Relaxed structures from a DFT study of an O vacancy near the interface of amorphous HfO2 on amorphous In3GaZn2O8

They can include metastable forms and reference structures, such as a clean host or a free molecule. Learned potentials proposed many of the starting structures, and made any amorphous part.

A reaction's end (Ga10HHf40In30O159Zn20, charge +1), relaxed in r2SCAN:
260
Lattice="11 0 0 0 11 0 0 0 26.6804" pbc="T T T"
O 7.901 0.97 0.015
O 4.322 5.736 0.342
In 1.712 9.266 0.279
O 5.044 0.031 0.54
Ga 0.834 4.095 0.736
O 3.451 8.254 0.741
O 10.51 5.405 0.927
In 9.625 1.839 0.957
Zn 5.022 1.901 1.071
O 0.393 7.795 1.145
O 6.966 5.305 1.448
Zn 6.903 7.41 1.438
O 7.43 9.64 1.476
O 8.85 7.338 1.634
In 9.614 9.395 1.823
O 0.542 2.644 1.905
In 4.847 9.495 1.943
O 0.695 10.213 1.939
In 1.837 0.968 2.023
O 1.92 5.026 2.046
In 3.648 6.503 2.123
Zn 7.212 0.448 2.166
In 8.852 5.263 2.331
O 3.519 2.194 2.403
Ga 0.717 6.461 2.409
O 9.223 0.417 2.508
Zn 5.897 4.113 2.471
O 6.335 2.254 2.584
O 9.072 3.198 2.766
O 5.375 7.603 2.772
O 3.133 10.419 2.94
Zn 2.992 3.808 3.333
O 2.102 7.322 3.327
O 4.567 5.014 3.504
O 5.808 10.699 3.507
Zn 4.311 0.915 3.73
O 10.521 5.857 3.678
In 1.569 9.249 3.744
In 10.934 3.48 3.926
O 10.284 9.088 3.926
Zn 7.718 2.372 4.002
O 0.686 1.364 4.179
O 7.9 5.622 4.261
In 9.995 0.159 4.537
In 5.793 6.57 4.662
In 9.235 7.368 4.668
O 1.867 3.79 4.942
O 7.276 8.106 4.878
O 8.047 0.672 5.022
In 6.665 9.976 5.27
O 3.534 1.24 5.421
O 7.056 3.053 5.732
O 9.814 3.677 5.651
O 3.898 6.964 5.705
O 1.887 9.229 5.811
Ga 8.071 4.626 5.876
In 1.628 1.716 6.04
In 2.651 5.328 6.238
O 6.301 5.479 6.364
O 10.83 0.13 6.484
O 9.862 7.953 6.555
Ga 3.463 8.53 6.574
Ga 4.335 0.112 6.675
Zn 5.467 3.517 6.86
Zn 0.276 9.188 6.929
In 7.577 1.38 7.062
O 7.354 10.285 7.208
O 5.46 1.442 7.347
H 2.139 10.587 7.284
O 1.025 5.582 7.447
O 3.803 4.193 7.489
O 8.804 5.318 7.463
In 10.576 4.03 7.674
O 2.75 0.166 7.775
O 0.942 2.342 7.915
Ga 9.135 7.061 7.951
O 9.109 2.315 8.069
Zn 6.366 6.026 8.176
O 2.936 8.096 8.299
In 10.404 0.606 8.513
O 6.323 4.021 8.771
O 7.524 7.531 8.765
O 0.537 9.759 8.823
Zn 1.498 6.739 8.972
In 7.023 9.642 9.126
Zn 5.348 1.243 9.346
O 10.429 7.025 9.276
Zn 2.059 2.048 9.46
O 7.252 1.156 9.614
In 4.315 4.438 9.556
In 2.658 9.723 9.637
O 4.939 10.327 9.628
In 8.025 3.354 9.728
O 9.074 10.024 9.685
O 10.063 4.239 9.79
O 5.289 6.381 9.843
O 3.969 2.42 9.874
O 2.649 5.632 10.231
Ga 10.522 8.806 10.232
O 10.455 1.211 10.483
O 2.307 0.463 10.697
O 1.369 8.038 10.682
Ga 9.815 5.907 10.775
In 7.024 7.039 11.022
In 3.785 7.154 11.142
In 8.532 0.553 11.192
O 1.645 2.954 11.22
O 8.024 5.236 11.155
O 6.662 9.074 11.185
O 9.176 7.658 11.321
In 10.587 3.031 11.609
Ga 5.169 10.108 11.603
O 8.473 2.667 11.725
O 3.559 9.125 11.652
Zn 0.774 0.391 11.851
In 3.597 1.908 11.941
O 10.828 9.686 12.049
O 4.065 4.066 12.08
In 2.035 4.784 12.123
O 5.457 0.883 12.225
O 10.875 5.23 12.171
O 5.422 6.747 12.555
In 1.359 8.342 12.787
Zn 8.053 4.188 12.894
O 8.098 10.716 13.015
O 10.813 1.509 13.145
In 9.144 8.804 13.09
O 2.612 6.591 13.165
Ga 4.995 5.084 13.268
O 2.602 0.972 13.544
O 5.233 9.852 13.684
O 6.404 4.067 13.791
O 10.722 7.499 13.856
O 1.228 3.922 13.961
Zn 5.889 8.038 14.005
O 7.743 7.694 14.059
Hf 6.38 0.428 14.228
Zn 3.392 10.36 14.342
O 9.209 4.566 14.398
Hf 10.973 5.585 14.381
Zn 9.783 0.708 14.67
Hf 1.187 2.019 14.696
O 2.254 8.759 14.675
O 4.321 5.29 14.997
O 5.196 1.921 15.087
O 8.091 0.417 15.398
Hf 3.148 6.991 15.361
O 0.491 10.935 15.368
Zn 8.289 6.718 15.572
O 10.438 2.413 15.666
O 4.908 7.976 15.68
Hf 5.823 3.89 15.773
O 1.488 5.918 15.828
O 2.464 2.376 16.227
O 9.997 5.947 16.248
O 5.869 10.768 16.188
O 3.12 10.718 16.288
O 7.487 2.792 16.369
Hf 9.257 3.854 16.431
O 6.952 5.448 16.377
Hf 1.366 9.736 16.674
Hf 4.347 1.202 16.855
O 7.648 7.945 17.049
Hf 5.821 8.94 17.214
Hf 7.795 0.911 17.326
O 4.667 3.4 17.346
O 2.514 7.828 17.289
O 10.807 8.287 17.373
O 0.139 4.112 17.592
Hf 0.649 6.415 17.659
O 9.49 10.684 17.664
Hf 2.021 3.315 17.915
O 8.626 4.647 18.216
O 5.952 1.276 18.325
O 9.242 2.081 18.252
Hf 7.077 6.021 18.349
Hf 9.05 8.808 18.339
O 5.311 7.392 18.434
O 4.496 9.91 18.531
O 7.234 10.027 18.532
O 1.295 10.672 18.473
O 3.365 1.881 18.679
O 2.187 5.184 18.718
O 0.895 2.137 19.128
Hf 10.487 0.566 19.236
Hf 5.242 2.999 19.446
Hf 10.049 3.682 19.438
O 5.982 4.817 19.351
Hf 3.602 8.153 19.368
O 10.678 5.876 19.506
O 8.342 7.191 19.496
O 1.486 7.723 19.743
O 10.015 9.485 20.003
Hf 5.911 10.708 20.049
Hf 2.506 0.67 20.092
O 6.826 2.435 20.517
Hf 1.526 5.783 20.641
O 4.52 1.039 20.736
O 9.826 1.946 20.714
O 8.719 4.505 20.746
O 3.624 6.584 20.655
O 2.722 9.705 20.74
O 5.092 9.048 20.924
O 0.64 0.184 21.011
O 0.492 3.994 21.04
O 4.283 3.69 21.14
Hf 9.291 6.355 21.145
Hf 0.704 9.075 21.197
O 7.341 10.671 21.402
O 2.302 1.923 21.72
O 0.098 6.986 21.889
Hf 7.489 3.481 22.002
Hf 0.322 2.147 22.082
O 8.028 7.621 22.106
Hf 4.396 5.495 22.209
O 6.409 5.202 22.395
O 2.259 5.642 22.539
Hf 3.908 9.137 22.596
Hf 4.148 2.151 22.654
Hf 8.204 9.533 22.682
O 1.961 8.566 22.832
O 10.217 9.411 22.811
O 4.192 0.035 23.129
O 8.854 5.375 23.102
O 6.187 2.36 23.272
O 8.888 2.609 23.295
O 4.798 7.367 23.285
O 4.033 4.057 23.622
O 0.604 0.674 23.74
O 0.437 3.252 23.816
Hf 7.254 6.587 23.81
Hf 1.347 6.868 23.826
O 7.265 8.647 24.282
O 8.604 10.92 24.292
Hf 9.728 4.198 24.542
O 3.214 1.846 24.572
Hf 7.51 1.715 24.7
Hf 10.508 10.251 24.703
O 6.127 0.19 24.95
O 10.924 5.913 24.914
O 3.738 9.2 24.874
O 5.75 5.795 25.016
O 2.797 6.3 25.058
Hf 4.118 0.122 25.272
Hf 1.174 1.897 25.278
O 0.582 8.504 25.256
O 8.053 3.511 25.518
O 8.389 6.284 25.523
Hf 3.865 4.313 25.591
Hf 4.473 7.379 25.596
Hf 7.287 9.877 26.075
O 10.834 0.573 26.219
O 10.602 3.132 26.198
O 9.292 9.146 26.237
O 5.308 3.151 26.349
O 2.173 3.52 26.293
Zn 6.769 4.701 26.313
Hf 10.03 7.118 26.357
O 2.372 0.318 26.521
O 6.017 8.305 26.581

A reaction's end (Ga10HHf40In30O159Zn20, charge +1), relaxed in r2SCAN:
260
Lattice="11 0 0 0 11 0 0 0 26.6804" pbc="T T T"
O 7.94 0.963 0.018
O 4.373 5.738 0.326
In 1.724 9.247 0.257
O 5.061 0.063 0.532
O 3.473 8.252 0.712
Ga 0.864 4.072 0.757
O 10.536 5.386 0.938
In 9.676 1.827 0.981
Zn 5.046 1.935 1.087
O 0.414 7.788 1.138
O 7.035 5.293 1.442
Zn 6.925 7.372 1.423
O 7.454 9.644 1.46
O 8.869 7.328 1.607
In 9.613 9.39 1.807
O 0.61 2.597 1.941
In 4.872 9.494 1.894
O 0.692 10.224 1.904
Zn 7.216 0.494 2.039
In 1.916 0.942 1.97
O 1.967 5.051 1.985
In 3.676 6.514 2.098
O 3.581 2.173 2.434
In 8.911 5.239 2.366
Ga 0.743 6.446 2.408
O 9.214 0.422 2.542
O 6.434 2.286 2.541
Zn 5.967 4.131 2.498
O 9.17 3.175 2.809
O 5.407 7.626 2.772
O 3.152 10.397 2.909
Zn 3.043 3.829 3.282
O 2.128 7.338 3.29
O 5.828 10.733 3.434
O 4.619 5.036 3.47
O 10.533 5.914 3.686
In 1.542 9.247 3.675
Zn 4.286 0.87 3.782
O 10.248 9.085 3.895
Zn 7.773 2.368 4.003
In 0.037 3.335 4.023
O 0.798 1.23 4.304
O 7.898 5.632 4.26
In 10.013 0.137 4.531
In 5.739 6.586 4.672
In 9.257 7.355 4.67
O 1.897 3.913 4.797
O 7.284 8.082 4.97
O 8.084 0.659 5.148
In 6.77 9.992 5.079
O 3.705 1.069 5.538
O 9.804 3.65 5.65
O 7.038 3.097 5.675
O 3.784 6.898 5.652
O 1.79 9.324 5.743
Ga 8.09 4.639 5.865
In 2.563 5.274 6.216
H 4.486 9.453 6.217
In 1.698 0.936 6.251
O 6.303 5.533 6.374
O 10.676 0.001 6.53
Ga 3.275 8.448 6.515
O 9.836 7.956 6.567
Zn 5.454 3.713 6.875
Ga 4.532 0.358 7.049
Zn 0.291 9.131 7.012
In 7.47 1.488 7.085
O 6.376 10.494 7.076
O 8.8 5.283 7.479
O 0.961 5.531 7.459
O 5.465 1.856 7.578
O 3.796 4.359 7.552
In 10.602 3.937 7.65
O 2.897 0.153 7.865
O 0.909 2.175 7.891
Ga 9.1 7.037 7.943
O 9.048 2.333 8.099
Zn 6.267 6.146 8.17
O 2.772 8.067 8.242
In 10.359 0.61 8.54
O 7.483 7.624 8.692
O 6.321 4.179 8.852
O 0.517 9.782 8.866
Zn 1.448 6.701 8.976
In 6.941 9.716 9.086
O 10.389 7.041 9.27
Zn 2.102 1.982 9.404
O 7.244 0.987 9.533
In 2.634 9.781 9.54
Zn 5.385 1.365 9.562
In 4.294 4.498 9.597
O 9.026 10.013 9.568
O 4.909 10.392 9.617
In 8.05 3.519 9.701
O 10.086 4.269 9.79
O 5.234 6.5 9.842
O 3.944 2.487 9.94
Ga 10.495 8.819 10.226
O 2.615 5.655 10.257
O 10.399 1.198 10.508
O 2.288 0.471 10.727
O 1.311 8.017 10.713
Ga 9.817 5.955 10.787
In 6.986 7.096 11.008
In 8.49 0.558 11.168
O 1.611 2.969 11.207
O 8.022 5.304 11.157
In 3.712 7.2 11.16
O 6.632 9.127 11.17
O 9.142 7.707 11.309
In 10.56 3.038 11.59
O 3.509 9.171 11.626
Ga 5.119 10.135 11.591
O 8.412 2.698 11.653
Zn 0.747 0.408 11.852
In 3.528 1.939 11.97
O 10.774 9.719 12.041
O 4.029 4.099 12.112
In 2 4.796 12.129
O 5.424 0.92 12.186
O 10.846 5.253 12.183
O 5.388 6.783 12.551
In 1.317 8.375 12.79
Zn 8.036 4.205 12.877
O 8.063 10.756 13.001
O 10.783 1.538 13.147
In 9.11 8.836 13.09
O 2.574 6.613 13.186
Ga 4.974 5.123 13.274
O 2.57 0.993 13.573
O 5.197 9.889 13.668
O 6.39 4.104 13.783
O 10.682 7.528 13.862
O 1.2 3.944 13.972
Zn 5.857 8.074 13.993
O 7.711 7.734 14.063
Hf 6.358 0.45 14.219
Zn 3.364 10.378 14.349
O 9.187 4.584 14.389
Hf 10.95 5.611 14.381
Zn 9.758 0.726 14.665
Hf 1.153 2.044 14.705
O 2.22 8.784 14.68
O 4.311 5.316 15.011
O 5.179 1.943 15.073
O 8.069 0.412 15.393
Hf 3.125 7.009 15.355
O 0.465 10.954 15.371
Zn 8.272 6.741 15.56
O 10.401 2.423 15.674
O 4.883 8.006 15.67
Hf 5.811 3.906 15.764
O 1.468 5.939 15.828
O 2.447 2.396 16.226
O 9.976 5.963 16.247
O 5.844 10.784 16.175
O 3.099 10.737 16.296
O 7.471 2.797 16.36
Hf 9.231 3.877 16.425
O 6.957 5.451 16.373
Hf 1.344 9.752 16.669
Hf 4.334 1.22 16.847
O 7.634 7.955 17.048
Hf 5.807 8.953 17.205
Hf 7.786 0.92 17.321
O 4.663 3.41 17.34
O 2.5 7.842 17.29
O 10.794 8.297 17.374
O 0.126 4.123 17.585
Hf 0.639 6.428 17.66
O 9.482 10.691 17.661
Hf 2.007 3.326 17.916
O 8.615 4.652 18.217
O 5.941 1.283 18.317
O 9.223 2.083 18.261
Hf 7.069 6.031 18.346
Hf 9.038 8.817 18.337
O 5.3 7.397 18.419
O 4.49 9.915 18.53
O 7.225 10.04 18.523
O 1.282 10.681 18.475
O 3.354 1.892 18.675
O 2.18 5.194 18.714
O 0.879 2.147 19.125
Hf 10.475 0.57 19.238
O 5.975 4.826 19.349
Hf 5.238 3.006 19.439
Hf 10.044 3.683 19.431
Hf 3.593 8.156 19.358
O 10.675 5.878 19.505
O 8.34 7.194 19.491
O 1.48 7.725 19.74
O 10.008 9.489 20.002
Hf 5.907 10.713 20.044
Hf 2.499 0.675 20.086
O 6.819 2.433 20.514
Hf 1.528 5.785 20.642
O 4.515 1.043 20.727
O 9.819 1.952 20.72
O 8.714 4.505 20.738
O 3.623 6.588 20.65
O 2.719 9.71 20.733
O 5.093 9.05 20.916
O 0.636 0.19 21.009
O 0.488 3.998 21.039
O 4.279 3.692 21.133
Hf 9.3 6.351 21.135
Hf 0.704 9.078 21.193
O 7.343 10.665 21.396
O 2.301 1.925 21.718
O 0.105 6.983 21.889
Hf 7.502 3.468 21.998
Hf 0.32 2.15 22.082
O 8.039 7.614 22.099
Hf 4.406 5.494 22.199
O 6.422 5.191 22.388
O 2.27 5.637 22.536
Hf 4.154 2.151 22.644
Hf 3.912 9.139 22.586
Hf 8.209 9.528 22.674
O 1.966 8.566 22.825
O 10.222 9.408 22.802
O 4.214 0.037 23.118
O 8.878 5.361 23.093
O 6.199 2.354 23.272
O 8.902 2.601 23.3
O 4.795 7.365 23.275
O 4.047 4.059 23.619
O 0.614 0.67 23.731
O 0.445 3.248 23.823
Hf 7.284 6.568 23.8
Hf 1.36 6.863 23.824
O 7.276 8.629 24.277
O 8.615 10.908 24.288
O 3.223 1.838 24.558
Hf 9.738 4.202 24.556
Hf 7.526 1.714 24.699
Hf 10.523 10.245 24.692
O 6.153 0.178 24.946
O 10.949 5.901 24.92
O 3.761 9.206 24.861
O 5.779 5.796 25
O 2.815 6.298 25.059
O 0.598 8.497 25.241
Hf 4.143 0.127 25.26
Hf 1.187 1.893 25.269
O 8.07 3.502 25.523
O 8.42 6.257 25.509
Hf 3.878 4.313 25.588
Hf 4.498 7.377 25.569
Hf 7.314 9.857 26.055
O 10.85 0.567 26.21
O 10.629 3.124 26.22
O 9.313 9.133 26.221
O 5.326 3.141 26.324
O 2.201 3.492 26.302
Zn 6.779 4.694 26.314
Hf 10.048 7.102 26.367
O 2.393 0.304 26.51
O 6.03 8.306 26.587

A reaction's end (Ga10HHf40In30O159Zn20, charge +1), relaxed in r2SCAN:
260
Lattice="11 0 0 0 11 0 0 0 26.6804" pbc="T T T"
In 1.743 9.238 0.21
O 4.383 5.759 0.324
O 5.034 0.046 0.477
Ga 0.861 4.09 0.734
O 3.497 8.281 0.711
In 9.635 1.855 0.931
O 10.518 5.383 0.928
Zn 5.041 1.89 1.051
O 0.479 7.747 1.1
O 7.06 5.37 1.436
Zn 6.964 7.458 1.359
O 7.447 9.651 1.409
O 8.905 7.366 1.601
In 9.603 9.439 1.761
O 0.681 10.21 1.822
In 1.889 0.937 1.923
O 0.589 2.6 1.903
In 4.862 9.537 1.91
O 1.967 5.061 1.961
Zn 7.208 0.468 2.116
In 3.663 6.546 2.08
Zn 5.868 4.162 2.283
O 3.551 2.179 2.385
O 6.421 2.35 2.449
In 8.923 5.266 2.359
Ga 0.758 6.447 2.415
O 9.206 0.453 2.469
O 5.416 7.636 2.702
O 9.15 3.219 2.857
O 3.102 10.409 2.922
Zn 3.076 3.841 3.255
O 2.139 7.34 3.321
O 4.641 5.078 3.429
O 5.797 10.788 3.373
In 1.484 9.251 3.624
O 10.507 5.986 3.677
Zn 4.242 0.882 3.764
O 10.256 9.162 3.86
Zn 7.626 2.431 3.959
In 0.067 3.263 3.959
O 0.697 1.184 4.269
O 7.955 5.64 4.352
In 9.862 0.17 4.517
In 6.004 6.589 4.46
In 9.262 7.461 4.621
O 1.873 4.007 4.712
O 7.331 8.246 4.733
O 7.937 0.761 4.987
In 6.498 10.011 5.317
O 3.468 1.319 5.447
O 7.06 3.238 5.725
O 9.977 3.584 5.69
O 1.593 9.315 5.711
Ga 8.381 4.525 5.793
O 3.566 7.112 5.935
In 1.586 0.854 6.218
In 2.471 5.204 6.263
H 4.427 6.711 6.338
O 5.724 5.892 6.366
O 10.563 0.052 6.536
Ga 4.55 0.28 6.554
O 9.84 7.835 6.557
Zn 5.464 3.695 6.848
Ga 2.943 8.684 6.8
In 7.574 1.437 7.021
Zn 0.063 9.187 7.003
O 7.497 10.349 7.253
O 5.502 1.643 7.388
O 8.711 5.248 7.443
O 3.749 4.232 7.513
O 3.08 10.535 7.48
O 0.931 5.45 7.564
In 10.615 3.846 7.762
O 0.968 2.052 7.924
Ga 9.109 6.965 7.958
O 9.089 2.325 8.095
Zn 6.324 6.115 8.155
O 2.781 7.982 8.473
In 10.29 0.56 8.605
O 6.309 4.153 8.742
O 7.529 7.534 8.773
O 0.503 9.755 8.85
Zn 1.395 6.653 9.075
In 7.04 9.66 9.125
O 10.378 7.008 9.296
Zn 5.338 1.277 9.35
Zn 2.036 2.094 9.503
In 4.294 4.48 9.556
In 2.651 9.765 9.612
O 4.973 10.367 9.644
O 7.238 1.267 9.681
In 7.971 3.394 9.751
O 10.03 4.232 9.822
O 9.055 10.044 9.773
O 3.956 2.458 9.897
O 5.236 6.435 9.859
O 2.613 5.612 10.289
Ga 10.499 8.798 10.298
O 10.409 1.235 10.542
O 2.286 0.482 10.677
Ga 9.785 5.916 10.812
O 1.266 7.999 10.779
In 6.979 7.053 11.029
In 3.72 7.18 11.148
O 7.989 5.258 11.166
O 6.655 9.086 11.192
In 8.479 0.606 11.253
O 1.612 2.959 11.252
O 9.155 7.667 11.352
O 3.527 9.158 11.617
Ga 5.158 10.119 11.601
In 10.553 3.048 11.662
O 8.443 2.711 11.774
Zn 0.76 0.408 11.865
In 3.593 1.924 11.96
O 4.039 4.065 12.126
O 10.793 9.721 12.111
O 5.442 0.894 12.245
In 2.017 4.783 12.173
O 10.846 5.238 12.203
O 5.373 6.765 12.563
In 1.305 8.355 12.843
Zn 8.03 4.228 12.924
O 8.047 10.72 13.045
In 9.103 8.821 13.112
O 10.787 1.517 13.175
O 2.579 6.602 13.21
Ga 4.967 5.107 13.289
O 2.568 0.97 13.533
O 5.198 9.856 13.676
O 6.383 4.101 13.812
O 10.673 7.512 13.906
O 1.2 3.927 13.99
Zn 5.86 8.048 14.006
O 7.709 7.689 14.063
Hf 6.354 0.429 14.239
Zn 3.37 10.368 14.342
O 9.189 4.587 14.426
Hf 10.956 5.601 14.412
Zn 9.763 0.716 14.695
Hf 1.165 2.018 14.714
O 2.229 8.772 14.705
O 4.303 5.299 15.025
O 5.184 1.937 15.095
O 8.07 0.423 15.416
Hf 3.137 6.995 15.374
O 0.476 10.946 15.381
Zn 8.28 6.721 15.572
O 10.422 2.418 15.687
O 4.893 7.985 15.686
Hf 5.811 3.901 15.787
O 1.478 5.926 15.85
O 2.461 2.383 16.227
O 5.838 10.765 16.178
O 9.986 5.958 16.277
O 3.103 10.731 16.287
O 7.475 2.803 16.383
Hf 9.245 3.864 16.447
O 6.947 5.455 16.39
Hf 1.355 9.742 16.675
Hf 4.333 1.206 16.854
O 7.646 7.956 17.045
Hf 5.819 8.946 17.21
Hf 7.794 0.926 17.337
O 2.518 7.837 17.305
O 4.646 3.419 17.357
O 10.807 8.298 17.376
O 0.142 4.12 17.598
Hf 0.648 6.427 17.677
O 9.493 10.694 17.664
Hf 2.026 3.326 17.914
O 8.622 4.649 18.231
O 5.944 1.283 18.315
O 9.242 2.089 18.256
Hf 9.047 8.818 18.333
Hf 7.076 6.03 18.355
O 5.312 7.396 18.431
O 4.494 9.916 18.525
O 7.233 10.041 18.522
O 1.295 10.675 18.478
O 3.361 1.883 18.675
O 2.195 5.192 18.723
O 0.897 2.144 19.125
Hf 10.491 0.571 19.235
Hf 3.596 8.156 19.347
Hf 5.238 3.006 19.439
Hf 10.059 3.683 19.438
O 5.983 4.826 19.36
O 10.685 5.875 19.511
O 8.356 7.196 19.484
O 1.481 7.72 19.732
O 10.011 9.49 20.004
Hf 5.914 10.719 20.04
Hf 2.51 0.673 20.087
O 6.832 2.438 20.497
Hf 1.539 5.783 20.645
O 4.526 1.055 20.723
O 9.831 1.948 20.714
O 8.734 4.508 20.747
O 3.628 6.603 20.658
O 2.731 9.704 20.724
O 5.111 9.059 20.914
O 0.649 0.187 21.006
O 0.503 3.997 21.039
O 4.285 3.701 21.133
Hf 9.309 6.357 21.135
Hf 0.714 9.077 21.186
O 7.359 10.693 21.377
O 2.31 1.931 21.711
O 0.114 6.982 21.889
Hf 7.495 3.482 21.981
Hf 0.331 2.15 22.075
O 8.041 7.627 22.074
Hf 4.416 5.503 22.199
O 6.432 5.212 22.374
O 2.279 5.635 22.538
Hf 4.159 2.162 22.639
Hf 3.916 9.137 22.571
Hf 8.23 9.54 22.638
O 1.973 8.56 22.81
O 10.239 9.415 22.788
O 4.201 0.037 23.096
O 8.884 5.394 23.092
O 6.199 2.372 23.256
O 8.902 2.624 23.278
O 4.811 7.375 23.272
O 4.061 4.068 23.618
O 0.63 0.678 23.716
O 0.447 3.257 23.809
Hf 7.285 6.597 23.787
Hf 1.365 6.865 23.818
O 7.3 8.655 24.24
O 8.625 10.926 24.255
Hf 9.742 4.214 24.536
O 3.237 1.854 24.552
Hf 7.534 1.723 24.672
Hf 10.527 10.258 24.675
O 3.734 9.201 24.846
O 6.146 0.198 24.904
O 10.954 5.907 24.916
O 5.783 5.805 24.985
O 2.818 6.3 25.058
Hf 4.133 0.124 25.231
O 0.599 8.504 25.217
Hf 1.188 1.906 25.256
O 8.078 3.511 25.511
O 8.417 6.277 25.507
Hf 3.883 4.329 25.586
Hf 4.504 7.387 25.56
Hf 7.314 9.888 26.016
O 10.834 0.596 26.18
O 10.628 3.144 26.199
O 9.322 9.148 26.196
O 2.201 3.505 26.286
Zn 6.829 4.751 26.291
O 5.334 3.207 26.382
Hf 10.063 7.116 26.362
O 2.377 0.312 26.474
O 6.049 8.318 26.512
O 7.922 0.974 26.653
